Relaxed structures from a DFT study of the CsCl-type RuAl(110) / L12 Al3Sc(111) junction

They can include metastable forms and reference structures, such as a clean host or a free molecule. Learned potentials proposed many of the starting structures, and made any amorphous part.

The stack (Al135Ru60Sc25), relaxed in r2SCAN under constraints:
220
Lattice="10.1718 0 0 -5.0859 14.5311 0 0 0 34" pbc="T T F"
Al 0.848 1.211 6.5
Ru 3.391 1.211 6.5
Al 5.934 1.211 6.5
Ru 8.477 1.211 6.5
Ru 0 3.633 6.5
Al 2.543 3.633 6.5
Ru 5.086 3.633 6.5
Al 7.629 3.633 6.5
Al -0.848 6.055 6.5
Ru 1.695 6.055 6.5
Al 4.238 6.055 6.5
Ru 6.781 6.055 6.5
Ru -1.695 8.476 6.5
Al 0.848 8.476 6.5
Ru 3.391 8.476 6.5
Al 5.934 8.476 6.5
Al -2.543 10.898 6.5
Ru 0 10.898 6.5
Al 2.543 10.898 6.5
Ru 5.086 10.898 6.5
Ru -3.391 13.32 6.5
Al -0.848 13.32 6.5
Ru 1.695 13.32 6.5
Al 4.238 13.32 6.5
Ru 0 0 8.625
Al 2.543 0 8.625
Ru 5.086 0 8.625
Al 7.629 0 8.625
Al -0.848 2.422 8.625
Ru 1.695 2.422 8.625
Al 4.238 2.422 8.625
Ru 6.781 2.422 8.625
Ru -1.695 4.844 8.625
Al 0.848 4.844 8.625
Ru 3.391 4.844 8.625
Al 5.934 4.844 8.625
Al -2.543 7.266 8.625
Ru 0 7.266 8.625
Al 2.543 7.266 8.625
Ru 5.086 7.266 8.625
Ru -3.391 9.687 8.625
Al -0.848 9.687 8.625
Ru 1.695 9.687 8.625
Al 4.238 9.687 8.625
Al -4.238 12.109 8.625
Ru -1.695 12.109 8.625
Al 0.848 12.109 8.625
Ru 3.391 12.109 8.625
Al 0.859 1.213 10.708
Al 5.948 1.215 10.719
Ru 0.002 3.635 10.747
Al 2.549 3.624 10.705
Ru 5.091 3.633 10.747
Al 7.632 3.626 10.718
Ru 1.692 6.047 10.739
Al -0.853 6.061 10.703
Al 4.238 6.061 10.717
Ru 6.779 6.056 10.746
Al 0.838 8.473 10.703
Ru 3.382 8.488 10.744
Al 5.924 8.477 10.719
Al -2.539 10.918 10.736
Al 2.55 10.919 10.721
Al -0.854 13.299 10.729
Al 4.232 13.302 10.722
Ru 3.402 1.196 10.754
Ru 8.49 1.2 10.755
Ru -1.706 8.493 10.756
Ru 0 10.897 10.773
Ru 5.09 10.9 10.766
Ru -3.392 13.32 10.776
Ru 1.696 13.321 10.765
Ru 1.708 2.428 12.812
Ru 6.799 2.426 12.846
Ru 3.403 4.824 12.817
Ru -1.689 4.86 12.82
Al 2.53 7.246 12.847
Ru -0.022 7.268 12.808
Ru 5.077 7.268 12.837
Ru 1.668 9.701 12.807
Ru 6.757 9.704 12.843
Ru -5.069 14.52 12.828
Ru 0.023 14.511 12.822
Al 7.66 0.016 12.93
Al -0.848 2.429 12.892
Al 4.257 2.412 12.886
Al 0.86 4.852 12.899
Al 5.945 4.851 12.899
Al 7.613 7.279 12.888
Al -0.889 9.693 12.946
Al 4.202 9.686 12.915
Ru -1.696 12.112 12.921
Ru 3.395 12.112 12.877
Al -2.512 14.528 12.935
Al -4.236 12.112 12.961
Al 0.847 12.1 12.95
Al 5.949 1.118 14.793
Al 0.866 1.181 14.762
Al 7.604 3.743 14.839
Al -0.772 6.021 14.832
Al 4.307 5.965 14.818
Al 0.782 8.511 14.752
Al 5.856 8.574 14.812
Al 2.513 3.677 14.862
Al -2.628 10.848 14.895
Al 2.426 10.776 14.908
Al -0.74 13.376 14.891
Al 4.371 13.443 14.92
Ru 3.397 1.284 15.114
Ru 0.021 3.596 15.087
Ru 5.115 3.566 15.125
Ru 1.726 6.108 15.13
Ru 3.322 8.355 15.058
Ru 6.802 6.146 15.16
Ru -1.743 8.387 15.205
Ru 4.912 10.931 15.225
Ru 1.875 13.268 15.157
Ru 8.447 1.37 15.269
Ru -0.096 10.909 15.32
Ru -3.25 13.316 15.357
Al 3.684 3.049 17.14
Al 0.89 4.859 17.103
Al 6.271 2.083 17.187
Al 8.72 3.313 17.212
Al -1.724 6.493 17.247
Al 3.347 6.473 17.199
Al 3.578 9.382 17.242
Al -1.618 12.118 17.206
Al 3.459 12.12 17.187
Al 3.24 0.229 17.29
Sc 5.998 4.881 17.301
Al 6.023 7.696 17.251
Al -1.406 9.444 17.313
Al 8.545 0.33 17.41
Sc 0.963 1.896 17.373
Sc 0.917 7.822 17.383
Sc 0.85 13.637 17.409
Sc 6.11 10.64 17.454
Al 1.101 10.761 17.461
Al -4.295 13.479 17.509
Al 1.842 3.443 19.583
Al 6.924 3.42 19.631
Al 4.329 4.842 19.639
Sc -0.718 4.907 19.614
Sc 4.347 7.762 19.639
Al 1.774 0.508 19.718
Al 6.889 0.516 19.687
Sc 4.372 1.921 19.663
Al 9.445 1.973 19.684
Al 1.803 6.339 19.651
Al 6.898 6.327 19.665
Al -0.761 7.811 19.696
Al 1.81 9.245 19.703
Al 6.907 9.2 19.734
Sc -0.767 10.698 19.741
Al 4.31 10.66 19.694
Al 1.769 12.137 19.715
Al -0.808 13.573 19.686
Al -3.319 12.12 19.759
Sc 4.3 13.565 19.765
Al 2.655 1.971 22.04
Sc 7.731 1.969 22.014
Al 0.115 3.427 22.017
Al 5.192 3.414 22.034
Sc 2.655 4.865 21.991
Al 7.748 4.869 22.028
Al 0.11 6.313 22.037
Al 5.191 6.313 22.032
Sc -2.433 7.761 22.042
Al 2.656 7.767 22.04
Al 5.187 9.209 22.047
Sc 2.639 10.685 22.038
Sc -2.452 13.591 22.049
Al 0.098 0.52 22.07
Al 5.175 0.525 22.064
Al 0.107 9.222 22.062
Al -2.441 10.67 22.08
Al 0.09 12.136 22.07
Al 5.181 12.124 22.077
Al 2.629 13.596 22.076
Al 3.494 0.509 24.411
Al 8.58 0.509 24.411
Sc 0.951 1.962 24.411
Al 6.037 1.962 24.411
Al 3.494 3.415 24.411
Al 8.58 3.415 24.411
Al 0.951 4.868 24.411
Sc 6.037 4.868 24.411
Al -1.592 6.321 24.411
Al 3.494 6.321 24.411
Sc 0.951 7.775 24.411
Al 6.037 7.775 24.411
Al -1.592 9.228 24.411
Al 3.494 9.228 24.411
Al 0.951 10.681 24.411
Sc 6.037 10.681 24.411
Al -1.592 12.134 24.411
Al 3.494 12.134 24.411
Al -4.135 13.587 24.411
Sc 0.951 13.587 24.411
Al 1.799 0.509 26.76
Al 6.885 0.509 26.76
Sc 4.342 1.962 26.76
Al 9.428 1.962 26.76
Al 1.799 3.415 26.76
Al 6.885 3.415 26.76
Sc -0.744 4.868 26.76
Al 4.342 4.868 26.76
Al 1.799 6.321 26.76
Al 6.885 6.321 26.76
Al -0.744 7.775 26.76
Sc 4.342 7.775 26.76
Al 1.799 9.228 26.76
Al 6.885 9.228 26.76
Sc -0.744 10.681 26.76
Al 4.342 10.681 26.76
Al -3.287 12.134 26.76
Al 1.799 12.134 26.76
Al -0.744 13.587 26.76
Sc 4.342 13.587 26.76

The stack (Al135Ru60Sc25), relaxed in r2SCAN under constraints:
220
Lattice="10.1718 0 0 -5.0859 14.5311 0 0 0 34" pbc="T T F"
Al 0.848 1.211 6.5
Ru 3.391 1.211 6.5
Al 5.934 1.211 6.5
Ru 8.477 1.211 6.5
Ru 0 3.633 6.5
Al 2.543 3.633 6.5
Ru 5.086 3.633 6.5
Al 7.629 3.633 6.5
Al -0.848 6.055 6.5
Ru 1.695 6.055 6.5
Al 4.238 6.055 6.5
Ru 6.781 6.055 6.5
Ru -1.695 8.476 6.5
Al 0.848 8.476 6.5
Ru 3.391 8.476 6.5
Al 5.934 8.476 6.5
Al -2.543 10.898 6.5
Ru 0 10.898 6.5
Al 2.543 10.898 6.5
Ru 5.086 10.898 6.5
Ru -3.391 13.32 6.5
Al -0.848 13.32 6.5
Ru 1.695 13.32 6.5
Al 4.238 13.32 6.5
Ru 0 0 8.625
Al 2.543 0 8.625
Ru 5.086 0 8.625
Al 7.629 0 8.625
Al -0.848 2.422 8.625
Ru 1.695 2.422 8.625
Al 4.238 2.422 8.625
Ru 6.781 2.422 8.625
Ru -1.695 4.844 8.625
Al 0.848 4.844 8.625
Ru 3.391 4.844 8.625
Al 5.934 4.844 8.625
Al -2.543 7.266 8.625
Ru 0 7.266 8.625
Al 2.543 7.266 8.625
Ru 5.086 7.266 8.625
Ru -3.391 9.687 8.625
Al -0.848 9.687 8.625
Ru 1.695 9.687 8.625
Al 4.238 9.687 8.625
Al -4.238 12.109 8.625
Ru -1.695 12.109 8.625
Al 0.848 12.109 8.625
Ru 3.391 12.109 8.625
Al 0.842 1.208 10.744
Al 5.933 1.214 10.74
Al 2.537 3.621 10.72
Al 7.625 3.628 10.704
Al -0.841 6.047 10.706
Ru 1.7 6.049 10.742
Al 4.243 6.051 10.713
Ru 6.789 6.06 10.749
Ru -1.692 8.47 10.746
Al 0.855 8.484 10.704
Ru 3.393 8.477 10.748
Al 5.934 8.483 10.704
Al -2.55 10.893 10.71
Al 2.535 10.897 10.723
Al -0.838 13.335 10.71
Al 4.241 13.331 10.715
Ru 3.386 1.211 10.766
Ru 8.472 1.215 10.776
Ru 0 3.624 10.763
Ru 5.083 3.627 10.753
Ru -0.004 10.9 10.752
Ru 5.079 10.904 10.75
Ru -3.388 13.327 10.76
Ru 1.697 13.329 10.763
Ru 3.398 4.823 12.825
Ru 8.481 4.822 12.814
Ru 0 7.28 12.797
Ru 5.092 7.28 12.816
Ru -3.378 9.665 12.825
Ru 1.698 9.673 12.84
Ru -1.691 12.119 12.801
Ru 3.381 12.127 12.832
Ru 5.048 0.019 12.868
Ru 1.728 2.401 12.882
Al 4.261 2.423 12.94
Ru 6.798 2.458 12.863
Al 0.867 4.835 12.888
Al 5.95 4.873 12.88
Al 2.535 7.256 12.88
Al 7.627 7.255 12.918
Al -0.842 9.682 12.905
Al 4.237 9.691 12.893
Al 0.841 12.102 12.9
Al 5.927 12.091 12.892
Ru 5.058 14.508 12.869
Al 7.599 0.023 12.955
Al -0.813 2.409 12.953
Al -2.576 14.514 12.963
Al -0.858 6.06 14.722
Al 4.192 6.096 14.732
Al -2.449 10.914 14.749
Al 0.846 1.149 14.848
Al 2.621 10.943 14.81
Al -0.955 13.292 14.848
Al 5.939 1.293 14.854
Al 2.675 3.622 14.883
Al 7.773 3.66 14.911
Al 0.782 8.416 14.881
Al 5.906 8.441 14.851
Al 4.12 13.304 14.906
Ru 1.676 6.063 15.139
Ru 3.32 8.463 15.144
Ru 5.164 10.799 15.105
Ru 1.533 13.33 15.11
Ru 8.496 1.245 15.245
Ru 0.159 3.676 15.157
Ru 5.21 3.784 15.155
Ru 6.781 6.067 15.246
Ru -1.75 8.482 15.209
Ru 0.075 10.823 15.181
Ru -3.511 13.205 15.198
Ru 3.384 1.182 15.351
Al 4.994 0.201 17.113
Al 1.814 2.112 17.147
Al -3.155 10.368 17.148
Al 2.054 7.509 17.199
Al 1.854 10.315 17.174
Al 4.768 12.019 17.213
Al 7.14 1.779 17.318
Al -0.771 3.161 17.313
Al 6.939 4.618 17.323
Al 1.851 4.731 17.255
Al 4.609 6.045 17.261
Al 7.145 7.577 17.258
Al -0.55 9.116 17.253
Sc 4.485 9.114 17.341
Al -2.701 14.007 17.302
Sc 9.735 0.325 17.402
Sc 4.455 3.028 17.39
Sc -0.607 6.12 17.389
Sc -0.51 11.98 17.388
Al 2.238 13.306 17.412
Al 3.697 7.585 19.64
Sc 1.162 9.017 19.648
Al 6.254 9.062 19.632
Al -1.363 10.491 19.642
Sc -3.822 12 19.635
Sc 6.301 0.344 19.714
Al 1.226 0.369 19.71
Al 8.817 1.797 19.715
Sc 1.166 3.262 19.68
Al 6.258 3.252 19.692
Al -1.416 4.673 19.686
Al 3.7 4.705 19.667
Al 1.151 6.13 19.661
Sc 6.247 6.167 19.717
Al -1.395 7.594 19.67
Al 3.722 10.546 19.667
Al 1.21 11.949 19.69
Al 3.786 13.408 19.687
Al -1.3 13.455 19.687
Al 3.729 1.795 19.799
Sc 7.958 3.251 22.034
Al 0.329 4.703 22.047
Sc 2.872 6.163 22.009
Al 0.331 7.615 22.047
Al 5.415 7.617 22.047
Sc -2.213 9.069 22.001
Al 2.88 9.066 22.035
Al 0.343 10.505 22.04
Al 5.43 10.525 22.03
Al -2.201 11.965 22.041
Sc 2.895 11.971 22.02
Al 5.452 13.411 22.049
Sc 2.891 0.331 22.057
Al 7.982 0.342 22.056
Al 0.344 1.809 22.062
Al 5.428 1.794 22.071
Al 2.873 3.254 22.063
Al 5.409 4.704 22.051
Al 7.955 6.161 22.054
Al 0.354 13.412 22.053
Al 4.58 0.348 24.409
Sc 9.666 0.348 24.409
Al 2.037 1.801 24.409
Al 7.123 1.801 24.409
Al -0.506 3.254 24.409
Sc 4.58 3.254 24.409
Al 2.037 4.707 24.409
Al 7.123 4.707 24.409
Sc -0.506 6.16 24.409
Al 4.58 6.16 24.409
Al 2.037 7.613 24.409
Al 7.123 7.613 24.409
Al -0.506 9.067 24.409
Sc 4.58 9.067 24.409
Al -3.049 10.52 24.409
Al 2.037 10.52 24.409
Sc -0.506 11.973 24.409
Al 4.58 11.973 24.409
Al -3.049 13.426 24.409
Al 2.037 13.426 24.409
Al 1.189 0.348 26.758
Sc 6.275 0.348 26.758
Al 3.732 1.801 26.758
Al 8.818 1.801 26.758
Sc 1.189 3.254 26.758
Al 6.275 3.254 26.758
Al -1.354 4.707 26.758
Al 3.732 4.707 26.758
Al 1.189 6.16 26.758
Sc 6.275 6.16 26.758
Al -1.354 7.613 26.758
Al 3.732 7.613 26.758
Sc 1.189 9.067 26.758
Al 6.275 9.067 26.758
Al -1.354 10.52 26.758
Al 3.732 10.52 26.758
Sc -3.897 11.973 26.758
Al 1.189 11.973 26.758
Al -1.354 13.426 26.758
Al 3.732 13.426 26.758

The stack (Al135Ru60Sc25), relaxed in r2SCAN under constraints:
220
Lattice="10.1718 0 0 -5.0859 14.5311 0 0 0 34" pbc="T T F"
Al 0.848 1.211 6.5
Ru 3.391 1.211 6.5
Al 5.934 1.211 6.5
Ru 8.477 1.211 6.5
Ru 0 3.633 6.5
Al 2.543 3.633 6.5
Ru 5.086 3.633 6.5
Al 7.629 3.633 6.5
Al -0.848 6.055 6.5
Ru 1.695 6.055 6.5
Al 4.238 6.055 6.5
Ru 6.781 6.055 6.5
Ru -1.695 8.476 6.5
Al 0.848 8.476 6.5
Ru 3.391 8.476 6.5
Al 5.934 8.476 6.5
Al -2.543 10.898 6.5
Ru 0 10.898 6.5
Al 2.543 10.898 6.5
Ru 5.086 10.898 6.5
Ru -3.391 13.32 6.5
Al -0.848 13.32 6.5
Ru 1.695 13.32 6.5
Al 4.238 13.32 6.5
Ru 0 0 8.625
Al 2.543 0 8.625
Ru 5.086 0 8.625
Al 7.629 0 8.625
Al -0.848 2.422 8.625
Ru 1.695 2.422 8.625
Al 4.238 2.422 8.625
Ru 6.781 2.422 8.625
Ru -1.695 4.844 8.625
Al 0.848 4.844 8.625
Ru 3.391 4.844 8.625
Al 5.934 4.844 8.625
Al -2.543 7.266 8.625
Ru 0 7.266 8.625
Al 2.543 7.266 8.625
Ru 5.086 7.266 8.625
Ru -3.391 9.687 8.625
Al -0.848 9.687 8.625
Ru 1.695 9.687 8.625
Al 4.238 9.687 8.625
Al -4.238 12.109 8.625
Ru -1.695 12.109 8.625
Al 0.848 12.109 8.625
Ru 3.391 12.109 8.625
Al 0.852 1.195 10.731
Al 5.941 1.213 10.729
Ru 8.49 1.229 10.729
Ru -0.008 3.629 10.747
Al 2.536 3.631 10.712
Al 7.613 3.63 10.72
Al 4.231 6.048 10.716
Al -0.857 6.051 10.715
Ru 1.686 6.056 10.743
Al 0.86 8.482 10.715
Al 5.946 8.493 10.725
Al -2.547 10.888 10.74
Ru -0.011 10.875 10.734
Al 2.542 10.884 10.731
Al -0.845 13.317 10.716
Ru 1.703 13.313 10.735
Al 4.245 13.323 10.718
Ru 3.395 1.212 10.752
Ru 5.079 3.625 10.756
Ru 6.775 6.061 10.751
Ru -1.692 8.474 10.769
Ru 3.4 8.476 10.76
Ru 5.088 10.9 10.777
Ru -3.389 13.307 10.762
Ru 5.079 0.002 12.84
Al 7.66 0.062 12.776
Ru 1.675 2.428 12.831
Ru 3.38 4.822 12.831
Ru 8.463 4.823 12.819
Ru -0.011 7.292 12.823
Ru 5.08 7.278 12.821
Al 0.835 12.036 12.786
Ru -1.683 12.121 12.843
Ru 3.432 12.091 12.845
Al 2.538 0.016 12.889
Al 4.227 2.412 12.928
Ru 6.765 2.426 12.879
Al 9.302 2.4 12.908
Al 5.931 4.843 12.89
Al 0.846 4.854 12.883
Al 2.52 7.225 12.891
Al 7.611 7.265 12.925
Ru -3.383 9.685 12.908
Al -0.85 9.702 12.943
Ru 1.711 9.655 12.87
Ru 5.08 14.499 12.871
Al 4.253 9.685 12.951
Al -4.206 12.103 12.973
Al -0.859 6.089 14.736
Al 4.244 6.08 14.738
Ru 1.746 13.311 14.721
Al 0.742 1.256 14.812
Al 5.841 1.211 14.9
Al 2.579 3.588 14.855
Al 7.678 3.589 14.909
Al 0.718 8.411 14.924
Al 5.843 8.411 14.892
Al 2.676 10.886 14.905
Al -2.459 10.979 14.878
Al 4.309 13.239 14.944
Al -0.789 13.275 14.874
Ru -0.006 3.676 15.083
Ru 6.805 6 15.146
Ru 3.239 8.39 15.142
Ru 3.314 1.215 15.167
Ru 5.109 3.702 15.167
Ru 1.696 5.948 15.247
Ru 0.152 10.9 15.172
Ru -3.32 13.425 15.168
Ru 8.394 1.098 15.323
Ru -1.829 8.5 15.322
Ru 5.192 10.831 15.313
Sc 1.646 13.117 16.995
Al -0.895 2.724 17.162
Al 1.472 4.248 17.227
Al 6.538 4.402 17.212
Al 3.974 5.533 17.228
Al -3.429 9.917 17.215
Al 1.597 10.04 17.231
Al 1.73 1.15 17.25
Sc 4.143 2.674 17.346
Al 1.703 7.237 17.316
Al 6.905 7.247 17.275
Al -1.012 14.385 17.268
Al 6.846 1.537 17.358
Sc -0.935 5.684 17.385
Sc 4.23 8.634 17.396
Sc -1.01 11.503 17.404
Al 4.051 11.514 17.438
Al -3.697 12.665 17.375
Al 4.296 14.525 17.363
Al -0.767 8.641 17.456
Sc 0.759 2.71 19.639
Al 8.34 4.147 19.603
Al 3.315 12.968 19.594
Al 3.261 1.257 19.682
Al 8.394 1.271 19.681
Al 5.845 2.803 19.677
Al 3.271 4.192 19.653
Al 0.759 5.633 19.673
Sc 5.826 5.692 19.683
Al -1.754 7.093 19.709
Al 3.307 7.102 19.658
Al 5.911 8.547 19.67
Sc 0.816 8.57 19.73
Al -1.733 10.002 19.728
Al 3.319 10.057 19.699
Al 0.816 11.514 19.653
Al -1.803 12.929 19.715
Al -4.328 14.306 19.672
Sc 0.703 14.431 19.678
Sc 5.899 11.388 19.777
Al -0.093 1.283 22.037
Al 2.441 2.735 22.04
Sc 7.535 2.748 22.016
Al -0.094 4.18 22.027
Sc 2.458 5.64 22.015
Al 7.542 5.643 22.044
Sc -2.619 8.551 22.042
Sc 2.473 11.464 22.036
Al -0.072 12.922 22.047
Sc -2.631 14.364 22.043
Al 2.46 14.375 22.038
Al 4.997 1.298 22.057
Al 4.997 4.203 22.051
Al -0.077 7.095 22.065
Al 5.008 7.089 22.062
Al 2.472 8.548 22.069
Al -0.068 10.018 22.062
Al 5.001 9.997 22.074
Al -2.616 11.459 22.084
Al 4.993 12.923 22.052
Al 1.61 1.281 24.414
Al 6.696 1.281 24.414
Al -0.932 2.734 24.414
Sc 4.153 2.734 24.414
Al 1.61 4.187 24.414
Al 6.696 4.187 24.414
Sc -0.932 5.64 24.414
Al 4.153 5.64 24.414
Al 1.61 7.093 24.414
Al 6.696 7.093 24.414
Al -0.932 8.546 24.414
Sc 4.153 8.546 24.414
Al -3.475 9.999 24.414
Al 1.61 9.999 24.414
Sc -0.932 11.452 24.414
Al 4.153 11.452 24.414
Al -3.475 12.905 24.414
Al 1.61 12.905 24.414
Al -0.932 14.359 24.414
Sc 4.153 14.359 24.414
Al 3.305 1.281 26.763
Al 8.391 1.281 26.763
Sc 0.762 2.734 26.763
Al 5.848 2.734 26.763
Al 3.305 4.187 26.763
Al 8.391 4.187 26.763
Al 0.762 5.64 26.763
Sc 5.848 5.64 26.763
Al -1.781 7.093 26.763
Al 3.305 7.093 26.763
Sc 0.762 8.546 26.763
Al 5.848 8.546 26.763
Al -1.781 9.999 26.763
Al 3.305 9.999 26.763
Al 0.762 11.452 26.763
Sc 5.848 11.452 26.763
Al -1.781 12.905 26.763
Al 3.305 12.905 26.763
Al -4.324 14.359 26.763
Sc 0.762 14.359 26.763

The stack (Al135Ru60Sc25), relaxed in r2SCAN under constraints:
220
Lattice="10.1718 0 0 -5.0859 14.5311 0 0 0 34" pbc="T T F"
Al 0.848 1.211 6.5
Ru 3.391 1.211 6.5
Al 5.934 1.211 6.5
Ru 8.477 1.211 6.5
Ru 0 3.633 6.5
Al 2.543 3.633 6.5
Ru 5.086 3.633 6.5
Al 7.629 3.633 6.5
Al -0.848 6.055 6.5
Ru 1.695 6.055 6.5
Al 4.238 6.055 6.5
Ru 6.781 6.055 6.5
Ru -1.695 8.476 6.5
Al 0.848 8.476 6.5
Ru 3.391 8.476 6.5
Al 5.934 8.476 6.5
Al -2.543 10.898 6.5
Ru 0 10.898 6.5
Al 2.543 10.898 6.5
Ru 5.086 10.898 6.5
Ru -3.391 13.32 6.5
Al -0.848 13.32 6.5
Ru 1.695 13.32 6.5
Al 4.238 13.32 6.5
Ru 0 0 8.625
Al 2.543 0 8.625
Ru 5.086 0 8.625
Al 7.629 0 8.625
Al -0.848 2.422 8.625
Ru 1.695 2.422 8.625
Al 4.238 2.422 8.625
Ru 6.781 2.422 8.625
Ru -1.695 4.844 8.625
Al 0.848 4.844 8.625
Ru 3.391 4.844 8.625
Al 5.934 4.844 8.625
Al -2.543 7.266 8.625
Ru 0 7.266 8.625
Al 2.543 7.266 8.625
Ru 5.086 7.266 8.625
Ru -3.391 9.687 8.625
Al -0.848 9.687 8.625
Ru 1.695 9.687 8.625
Al 4.238 9.687 8.625
Al -4.238 12.109 8.625
Ru -1.695 12.109 8.625
Al 0.848 12.109 8.625
Ru 3.391 12.109 8.625
Al 0.848 1.198 10.708
Ru 3.396 1.213 10.744
Al 5.941 1.21 10.72
Ru 8.48 1.212 10.75
Ru 0.007 3.632 10.748
Al 2.556 3.649 10.697
Al 7.632 3.637 10.693
Al -0.856 6.055 10.704
Al 4.225 6.05 10.723
Al 0.859 8.496 10.725
Al 5.938 8.493 10.724
Al -2.552 10.878 10.726
Al -0.841 13.318 10.706
Al 4.237 13.312 10.717
Ru 5.091 3.634 10.753
Ru 1.683 6.058 10.754
Ru 6.771 6.063 10.754
Ru -1.691 8.475 10.764
Ru 3.39 8.479 10.763
Ru 0.001 10.892 10.766
Al 2.538 10.887 10.754
Ru 5.082 10.899 10.765
Ru -3.389 13.305 10.755
Ru 1.705 13.311 10.754
Ru 1.724 2.438 12.783
Ru 6.808 2.46 12.822
Ru 8.476 4.834 12.801
Ru -0.01 7.28 12.819
Ru 5.063 7.287 12.824
Ru -1.681 12.092 12.813
Ru 0.012 14.516 12.82
Ru 5.078 14.509 12.825
Al 7.647 0.024 12.903
Al -0.834 2.421 12.904
Al 4.26 2.418 12.91
Al 0.855 4.842 12.917
Ru 3.386 4.823 12.856
Al 5.924 4.856 12.909
Al 2.514 7.235 12.902
Al 7.607 7.278 12.905
Ru 1.685 9.675 12.917
Al 4.221 9.702 12.942
Ru 6.771 9.682 12.889
Al 0.874 12.085 12.922
Ru 3.411 12.114 12.872
Al -2.531 14.52 12.876
Al -0.861 9.684 12.955
Al -4.23 12.094 12.953
Al 0.882 1.241 14.672
Al 5.949 1.279 14.73
Al -0.847 6.056 14.735
Al 4.257 6.09 14.764
Al -2.5 10.948 14.847
Al -0.857 13.228 14.801
Al 2.566 3.556 14.874
Al 7.66 3.685 14.887
Al 0.658 8.365 14.931
Al 5.79 8.449 14.889
Al 2.645 10.942 14.95
Al 4.271 13.344 14.922
Ru 3.417 1.142 15.15
Ru 6.805 6.061 15.097
Ru 1.719 13.378 15.082
Ru 0.024 3.635 15.151
Ru 5.09 3.677 15.242
Ru 3.181 8.425 15.176
Ru -3.376 13.37 15.155
Ru 8.487 1.283 15.303
Ru 1.718 5.956 15.279
Ru -1.881 8.483 15.297
Ru 0.096 10.865 15.287
Ru 5.146 10.852 15.253
Al 0.19 14.449 16.802
Al 5.705 12.504 17.148
Al 6.628 2.066 17.187
Al 6.395 4.65 17.194
Al 3.804 5.535 17.236
Al 1.444 9.771 17.192
Al 6.678 9.976 17.211
Al 2.944 14.353 17.189
Sc 0.551 1.075 17.272
Sc 3.853 2.56 17.348
Al 8.967 3.095 17.263
Al 1.301 4.296 17.261
Al 6.694 7.329 17.267
Al 1.545 12.253 17.261
Al -2.249 14.256 17.256
Sc -1.071 5.89 17.405
Al 1.612 7.193 17.374
Sc 4.111 8.922 17.368
Sc -1.192 11.649 17.425
Al -0.951 8.766 17.47
Al 8.315 1.396 19.533
Sc 0.612 14.478 19.549
Al 8.13 4.317 19.622
Al 3.207 12.979 19.553
Al 2.982 1.28 19.703
Al 5.635 2.899 19.673
Al 3.098 4.256 19.653
Al 0.594 5.749 19.694
Sc 5.632 5.804 19.717
Al -1.943 7.207 19.738
Al 3.158 7.219 19.665
Al 5.713 8.652 19.683
Al -1.914 10.101 19.737
Al 3.09 10.175 19.704
Al 0.576 11.542 19.743
Sc 0.541 2.888 19.758
Sc 0.623 8.618 19.765
Sc 5.713 11.47 19.771
Al -1.967 12.992 19.81
Al -4.495 14.384 19.804
Al 4.846 1.373 22.037
Sc 7.374 2.835 21.997
Sc 2.285 5.731 22.033
Sc 2.291 11.571 22.05
Al 2.317 14.468 22
Al -0.27 1.376 22.093
Al 2.286 2.82 22.067
Al -0.277 4.299 22.083
Al 4.825 4.289 22.067
Al 7.354 5.744 22.075
Al -0.255 7.192 22.099
Al 4.825 7.191 22.086
Sc -2.806 8.656 22.057
Al 2.302 8.652 22.082
Al -0.248 10.1 22.101
Al 4.821 10.108 22.098
Al -2.79 11.55 22.113
Al -0.231 13.031 22.056
Al 4.821 13.014 22.081
Sc -2.798 14.446 22.117
Al 1.434 1.381 24.439
Al 6.52 1.381 24.439
Sc 3.977 2.834 24.439
Al 9.063 2.834 24.439
Al 1.434 4.287 24.439
Al 6.52 4.287 24.439
Sc -1.109 5.74 24.439
Al 3.977 5.74 24.439
Al 1.434 7.193 24.439
Al 6.52 7.193 24.439
Al -1.109 8.646 24.439
Sc 3.977 8.646 24.439
Al 1.434 10.099 24.439
Al 6.52 10.099 24.439
Sc -1.109 11.552 24.439
Al 3.977 11.552 24.439
Al -3.652 13.005 24.439
Al 1.434 13.005 24.439
Al -1.109 14.459 24.439
Sc 3.977 14.459 24.439
Al 3.129 1.381 26.788
Al 8.215 1.381 26.788
Sc 0.586 2.834 26.788
Al 5.672 2.834 26.788
Al 3.129 4.287 26.788
Al 8.215 4.287 26.788
Al 0.586 5.74 26.788
Sc 5.672 5.74 26.788
Al -1.957 7.193 26.788
Al 3.129 7.193 26.788
Sc 0.586 8.646 26.788
Al 5.672 8.646 26.788
Al -1.957 10.099 26.788
Al 3.129 10.099 26.788
Al 0.586 11.552 26.788
Sc 5.672 11.552 26.788
Al -1.957 13.005 26.788
Al 3.129 13.005 26.788
Al -4.5 14.459 26.788
Sc 0.586 14.459 26.788
